Relaxed structures: Im-3m Ta(100) on Pmc21 InGaN2(010) [wurtzite (10-10)]

5 cells of Ta(100) on 3 of InGaN2(010), with [001] along [100]; the film is strained by +1.4% and −0.7% in the plane and −0.4% along its normal. The learned potential PET-MAD placed the film on the substrate, for up to three pairs of terminations. DFT then relaxed up to 6 Å on each side of the interface, with the rest of the substrate held and the rest of the film rigid, and the same atoms of each slab alone.

The interface (Ga24In24N48Ta35), relaxed in r2SCAN+rVV10:
131
Lattice="3.3411 0 0 0 16.349 0 0 0 46.08" pbc="T T F"
N 1.67 3.511 6.516
N 1.67 8.96 6.516
N 1.67 14.41 6.516
Ga 1.668 5.277 6.881
Ga 1.668 10.726 6.881
Ga 1.668 16.176 6.881
N 3.338 0.595 7.465
In 0.001 2.744 7.463
N 3.338 6.044 7.465
In 0.001 8.194 7.463
N 3.338 11.494 7.465
In 0.001 13.643 7.463
N 3.34 3.261 9.627
In 3.338 5.421 9.616
N 3.34 8.711 9.627
In 3.338 10.87 9.616
N 3.34 14.161 9.627
In 3.338 16.32 9.616
Ga 1.67 2.728 10.529
Ga 1.67 8.178 10.529
Ga 1.67 13.627 10.529
N 1.668 0.78 10.639
N 1.668 6.23 10.639
N 1.668 11.679 10.639
N 1.671 3.499 12.318
N 1.671 8.948 12.318
N 1.671 14.398 12.318
Ga 1.671 5.442 12.416
Ga 1.671 10.892 12.416
Ga 1.671 16.341 12.416
N 0 0.553 13.325
N 0 6.003 13.325
N 0 11.453 13.325
In 0 2.724 13.391
In 0 8.173 13.391
In 0 13.623 13.391
In 0 -0.001 15.415
In 0 5.449 15.415
In 0 10.898 15.415
N 0 3.278 15.481
N 0 8.728 15.481
N 0 14.177 15.481
Ga 1.671 2.717 16.39
Ga 1.671 8.167 16.39
Ga 1.671 13.617 16.39
N 1.671 0.774 16.488
N 1.671 6.223 16.488
N 1.671 11.673 16.488
N 1.671 3.499 18.166
N 1.671 8.948 18.166
N 1.671 14.398 18.166
Ga 1.671 5.442 18.265
Ga 1.671 10.892 18.265
Ga 1.671 16.341 18.265
N 0 0.553 19.174
In 0 2.724 19.24
N 0 6.003 19.174
In 0 8.173 19.24
N 0 11.453 19.174
In 0 13.623 19.24
In 0 -0.001 21.263
N 0 3.278 21.329
In 0 5.449 21.263
N 0 8.728 21.329
In 0 10.898 21.263
N 0 14.177 21.329
Ga 1.671 2.717 22.238
Ga 1.671 8.167 22.238
Ga 1.671 13.617 22.238
N 1.671 0.774 22.337
N 1.671 6.223 22.337
N 1.671 11.673 22.337
N 1.666 3.487 24.017
N 1.671 8.977 24.005
Ga 1.692 5.416 24.063
Ga 1.682 10.924 24.121
N 1.656 14.364 24.055
Ga 1.659 16.315 24.112
N 0.026 6.023 24.916
N 3.329 0.519 25
In 3.339 8.176 25.043
In 3.333 2.673 25.065
N 0.016 11.457 25.072
In 3.325 13.654 25.197
In 0.142 5.447 26.926
N 3.297 3.335 27.139
In 0.084 10.72 27.097
In 3.272 0.205 27.172
N 3.34 8.537 27.204
N 3.275 14.266 27.342
Ga 1.598 2.899 28.17
N 1.823 5.962 28.204
Ga 1.638 7.936 28.178
N 1.739 11.651 28.173
Ga 1.582 13.6 28.217
N 1.521 0.079 29.782
Ta 3.186 1.474 29.876
Ta 2.944 5.299 29.905
Ta 2.895 11.552 29.913
Ta 3.201 15.067 29.98
Ta 3.172 8.745 30.209
Ta 1.439 3.533 31.408
Ta 1.481 13.286 31.543
Ta 1.414 6.832 31.566
Ta 1.434 10.148 31.759
Ta 1.491 0.242 31.882
Ta 3.095 5.152 33.153
Ta 3.141 1.984 33.255
Ta 3.128 8.392 33.276
Ta 3.119 11.753 33.307
Ta 3.144 14.92 33.291
Ta 1.456 0.265 34.913
Ta 1.456 3.535 34.913
Ta 1.456 6.805 34.913
Ta 1.456 10.074 34.913
Ta 1.456 13.344 34.913
Ta 3.125 1.898 36.583
Ta 3.125 5.167 36.583
Ta 3.125 8.437 36.583
Ta 3.125 11.707 36.583
Ta 3.125 14.977 36.583
Ta 1.452 0.262 38.247
Ta 1.452 3.531 38.247
Ta 1.452 6.801 38.247
Ta 1.452 10.071 38.247
Ta 1.452 13.341 38.247
Ta 3.121 1.899 39.678
Ta 3.121 5.168 39.678
Ta 3.121 8.438 39.678
Ta 3.121 11.708 39.678
Ta 3.121 14.978 39.678

The strained slab of Im-3m Ta(100) alone (Ta35), relaxed in r2SCAN+rVV10:
35
Lattice="3.3411 0 0 0 16.349 0 0 0 23.04" pbc="T T F"
Ta 3.253 1.894 6.748
Ta 3.253 5.163 6.748
Ta 3.253 8.434 6.748
Ta 3.253 11.704 6.748
Ta 3.253 14.973 6.748
Ta 1.583 0.26 8.193
Ta 1.583 3.529 8.193
Ta 1.583 6.799 8.192
Ta 1.582 10.069 8.193
Ta 1.583 13.339 8.193
Ta 3.253 1.894 9.835
Ta 3.253 5.164 9.834
Ta 3.253 8.433 9.834
Ta 3.253 11.703 9.835
Ta 3.253 14.973 9.835
Ta 1.583 0.259 11.516
Ta 1.583 3.529 11.516
Ta 1.583 6.799 11.516
Ta 1.583 10.068 11.516
Ta 1.583 13.338 11.516
Ta 3.251 1.892 13.186
Ta 3.251 5.161 13.186
Ta 3.251 8.431 13.186
Ta 3.251 11.701 13.186
Ta 3.251 14.971 13.186
Ta 1.578 0.256 14.849
Ta 1.578 3.526 14.849
Ta 1.578 6.795 14.849
Ta 1.578 10.065 14.849
Ta 1.578 13.335 14.849
Ta 3.247 1.893 16.28
Ta 3.247 5.162 16.28
Ta 3.247 8.432 16.28
Ta 3.247 11.702 16.28
Ta 3.247 14.972 16.28

The interface (Ga24In24N48Ta35), relaxed in r2SCAN+rVV10:
131
Lattice="3.3411 0 0 0 16.349 0 0 0 46.08" pbc="T T F"
N 0.001 3.218 6.502
N 0.001 8.668 6.502
N 0.001 14.117 6.502
In 3.34 5.247 6.728
In 3.34 10.697 6.728
In 3.34 16.146 6.728
Ga 1.672 2.714 7.341
Ga 1.672 8.164 7.341
Ga 1.672 13.613 7.341
N 1.669 0.776 7.543
N 1.669 6.226 7.543
N 1.669 11.676 7.543
N 1.67 3.503 9.194
N 1.67 8.953 9.194
N 1.67 14.402 9.194
Ga 1.671 5.433 9.366
Ga 1.671 10.883 9.366
Ga 1.671 16.332 9.366
N 0 0.567 10.218
N 0 6.016 10.218
N 0 11.466 10.218
In 0 2.741 10.263
In 0 8.19 10.263
In 0 13.64 10.263
In 0 -0.001 12.3
In 0 5.449 12.3
In 0 10.898 12.3
N 0 3.278 12.366
N 0 8.728 12.366
N 0 14.177 12.366
Ga 1.671 2.717 13.275
Ga 1.671 8.167 13.275
Ga 1.671 13.617 13.275
N 1.671 0.774 13.373
N 1.671 6.223 13.373
N 1.671 11.673 13.373
N 1.671 3.499 15.051
Ga 1.671 5.442 15.15
N 1.671 8.948 15.051
Ga 1.671 10.892 15.15
N 1.671 14.398 15.051
Ga 1.671 16.341 15.15
N 0 0.553 16.059
In 0 2.724 16.125
N 0 6.003 16.059
In 0 8.173 16.125
N 0 11.453 16.059
In 0 13.623 16.125
In 0 -0.001 18.148
In 0 5.449 18.148
In 0 10.898 18.148
N 0 3.278 18.214
N 0 8.728 18.214
N 0 14.177 18.214
Ga 1.671 2.717 19.123
Ga 1.671 8.167 19.123
Ga 1.671 13.617 19.123
N 1.671 0.774 19.222
N 1.671 6.223 19.222
N 1.671 11.673 19.222
N 1.671 3.499 20.9
N 1.671 8.948 20.9
N 1.671 14.398 20.9
Ga 1.671 5.442 20.998
Ga 1.671 10.892 20.998
Ga 1.671 16.341 20.998
N 0 0.553 21.907
N 0 6.003 21.907
N 0 11.453 21.907
In 0 2.724 21.973
In 0 8.173 21.973
In 0 13.623 21.973
N 0.038 3.294 24.04
In 0.048 5.454 24.002
In 3.32 10.879 23.98
In 0.032 16.342 23.981
N 3.309 8.721 24.073
N 3.323 14.164 24.06
Ga 1.708 2.76 24.946
N 1.706 0.816 25.036
Ga 1.637 8.146 24.992
Ga 1.651 13.637 24.988
N 1.723 6.219 25.102
N 1.653 11.681 25.1
N 1.697 3.513 26.702
N 1.513 8.941 26.744
N 1.588 14.472 26.689
Ga 1.724 0.052 26.771
Ga 1.561 10.829 26.777
Ga 1.808 5.441 26.872
N 0.075 0.411 27.851
In 3.306 2.828 27.945
N 0.166 6.068 27.866
In 3.216 14.161 28.024
In 3.13 8.296 28.055
N 1.395 11.464 28.494
Ta 0.983 0.258 29.717
Ta 1.018 6.205 29.736
Ta 1.365 10.016 29.906
Ta 1.379 12.83 29.992
Ta 1.347 3.257 30.335
Ta 2.979 8.099 31.344
Ta 2.981 14.747 31.407
Ta 2.94 1.554 31.65
Ta 2.951 4.941 31.655
Ta 3.019 11.402 31.672
Ta 1.287 6.585 33.18
Ta 1.33 9.717 33.187
Ta 1.333 13.109 33.192
Ta 1.284 16.268 33.194
Ta 1.318 3.249 33.279
Ta 2.977 1.609 34.864
Ta 2.977 4.878 34.864
Ta 2.977 8.148 34.864
Ta 2.977 11.418 34.864
Ta 2.977 14.688 34.864
Ta 1.304 3.241 36.534
Ta 1.304 6.511 36.534
Ta 1.304 9.781 36.534
Ta 1.304 13.051 36.534
Ta 1.304 16.32 36.534
Ta 2.973 1.605 38.197
Ta 2.973 4.875 38.197
Ta 2.973 8.145 38.197
Ta 2.973 11.415 38.197
Ta 2.973 14.684 38.197
Ta 1.3 3.242 39.628
Ta 1.3 6.512 39.628
Ta 1.3 9.782 39.628
Ta 1.3 13.052 39.628
Ta 1.3 16.321 39.628
